Relaxed structures: I-4 ZnIn2Te4(100) on F-43m AlSb(100)

1 cell of ZnIn2Te4(100) on 4 of AlSb(100), with [010] along [001]; the film is strained by +0.2% and −0.4% in the plane and +0.2% along its normal. The learned potential PET-MAD placed the film on the substrate, for up to three pairs of terminations. DFT then relaxed up to 6 Å on each side of the interface, with the rest of the substrate held and the rest of the film rigid, and the same atoms of each slab alone.

The strained slab of I-4 ZnIn2Te4(100) alone (16 In, 32 Te and 8 Zn atoms), relaxed in r2SCAN+rVV10:
56
Lattice="4.3594 4.3594 0 -8.7189 8.7189 0 0 0 38.4" pbc="T T F"
Te -2.099 4.126 6.617
Te -2.303 8.698 6.554
In -2.114 6.398 8.088
Zn -2.243 2.744 8.706
In -2.079 10.209 8.759
Te 0.118 2.13 9.698
Te -4.582 10.79 9.832
Te -0.045 6.719 10.059
Te -4.171 6.418 10.16
In 0.021 4.318 11.479
Zn -4.376 8.699 11.491
In -4.355 13.057 11.504
Te -2.05 8.673 12.808
Te -2.38 4.217 12.948
Te -6.43 8.903 13.123
Te 2.174 4.191 13.26
In -2.176 6.497 14.582
Zn 2.185 6.494 14.576
In -2.171 10.858 14.566
Te 0.13 2.134 15.891
Te -4.56 10.756 16.032
Te 0.11 6.723 16.206
Te -4.365 6.371 16.344
In 0.009 4.319 17.649
Zn -4.354 8.674 17.66
In -4.355 13.036 17.666
Te -2.05 8.673 18.975
Te -2.38 4.217 19.115
Te -6.43 8.903 19.29
Te 2.174 4.191 19.427
In -2.176 6.497 20.75
Zn 2.185 6.494 20.744
In -2.171 10.858 20.733
Te 0.13 2.134 22.058
Te -4.56 10.756 22.199
Te 0.11 6.723 22.373
Te -4.365 6.371 22.511
In 0.009 4.319 23.817
Zn -4.354 8.674 23.827
In -4.355 13.036 23.833
Te -2.05 8.673 25.142
Te -2.38 4.217 25.282
Te -6.43 8.903 25.457
Te 2.174 4.191 25.594
In -2.19 6.496 26.905
Zn 2.174 6.517 26.909
In -2.173 10.846 26.895
Te 0.101 1.972 28.235
Te -4.567 10.894 28.333
Te 0.083 6.745 28.57
Te -4.357 6.37 28.691
In 0.665 4.25 29.636
Zn -4.959 8.723 29.684
In -8.607 8.623 30.275
Te 2.183 4.415 31.845
Te -6.343 8.63 31.779

The interface (32 Al, 16 In, 32 Sb, 32 Te and 8 Zn atoms), relaxed in r2SCAN+rVV10:
120
Lattice="4.3594 4.3594 0 -8.7189 8.7189 0 0 0 64" pbc="T T F"
Sb -1.899 4.371 7.602
Sb 1.915 4.372 7.597
Sb -6.259 8.73 7.602
Sb -2.444 8.731 7.597
Al 0.007 0.039 8.335
Al -4.352 4.399 8.335
Al -2.176 2.189 9.183
Al -6.535 6.549 9.183
Al -2.163 6.553 9.182
Al -6.523 10.913 9.182
Sb 0.01 2.143 10.774
Sb -4.349 6.503 10.774
Sb 0.01 6.577 10.78
Sb -4.35 10.936 10.78
Al 0 0 12.313
Al -4.359 4.359 12.313
Al 0 4.359 12.313
Al -4.359 8.719 12.313
Sb -2.18 4.359 13.854
Sb 2.18 4.359 13.854
Sb -6.539 8.719 13.854
Sb -2.18 8.719 13.854
Al -2.18 2.18 15.395
Al 2.18 2.18 15.395
Al -6.539 6.539 15.395
Al -2.18 6.539 15.395
Sb 0 2.18 16.936
Sb -4.359 6.539 16.936
Sb 0 6.539 16.936
Sb -4.359 10.899 16.936
Al 0 0 18.478
Al -4.359 4.359 18.478
Al 0 4.359 18.478
Al -4.359 8.719 18.478
Sb -2.18 4.359 20.019
Sb 2.18 4.359 20.019
Sb -6.539 8.719 20.019
Sb -2.18 8.719 20.019
Al -2.18 2.18 21.56
Al 2.18 2.18 21.56
Al -6.539 6.539 21.56
Al -2.18 6.539 21.56
Sb 0 2.18 23.102
Sb -4.359 6.539 23.102
Sb 0 6.539 23.102
Sb -4.359 10.899 23.102
Al 0 0 24.643
Al -4.359 4.359 24.643
Al 0 4.359 24.643
Al -4.359 8.719 24.643
Sb -2.232 4.338 26.134
Sb 2.225 4.408 26.164
Sb -6.539 8.746 26.215
Sb -2.171 8.693 26.195
Al -2.186 2.211 27.743
Al -6.477 6.516 27.743
Al -2.39 6.478 27.703
Al -6.387 10.98 27.736
Sb 0.035 2.915 29.116
Sb -0.124 5.906 29.061
Sb -4.232 11.147 29.323
Sb -4.376 6.168 29.445
Al -4.688 8.691 29.926
Al -0.084 4.484 31.312
Te 2.519 4.817 31.672
Te -6.653 8.984 31.709
In -1.509 3.003 33.105
In -6.075 11.264 33.273
Zn -6.053 7.332 33.577
Te -3.65 6.869 34.379
Te 0.392 6.892 34.522
Te -3.831 11.424 34.963
Te 0.488 2.403 35.064
In -3.806 4.707 36.25
Zn 0.572 4.775 36.186
In -3.791 8.975 36.266
Te 2.862 4.737 37.56
Te -6.187 9 37.7
Te -1.518 4.966 37.874
Te -1.633 8.974 38.012
In -1.619 2.562 39.318
Zn -5.981 6.917 39.328
In -5.983 11.28 39.334
Te -3.677 6.917 40.643
Te 0.352 6.82 40.784
Te -3.697 11.506 40.958
Te 0.547 2.435 41.096
In -3.803 4.741 42.418
Zn 0.558 4.738 42.412
In -3.798 9.101 42.401
Te 2.862 4.737 43.727
Te -6.187 9 43.867
Te -1.518 4.966 44.042
Te -1.633 8.974 44.179
In -1.619 2.562 45.485
Zn -5.981 6.917 45.496
In -5.983 11.28 45.501
Te -3.677 6.917 46.81
Te 0.352 6.82 46.951
Te -3.697 11.506 47.125
Te 0.547 2.435 47.263
In -3.803 4.741 48.585
Zn 0.558 4.738 48.579
In -3.798 9.101 48.569
Te 2.862 4.737 49.894
Te -6.187 9 50.034
Te -1.518 4.966 50.209
Te -1.633 8.974 50.346
In -1.621 2.55 51.647
Zn -5.993 6.94 51.661
In -5.997 11.279 51.657
Te -3.706 6.755 52.987
Te 0.345 6.958 53.085
Te -3.724 11.527 53.322
Te 0.555 2.434 53.443
Zn -0.048 4.787 54.436
In -3.142 9.033 54.388
In -3.695 4.687 55.027
Te -1.431 4.694 56.531
Te -1.624 9.197 56.597
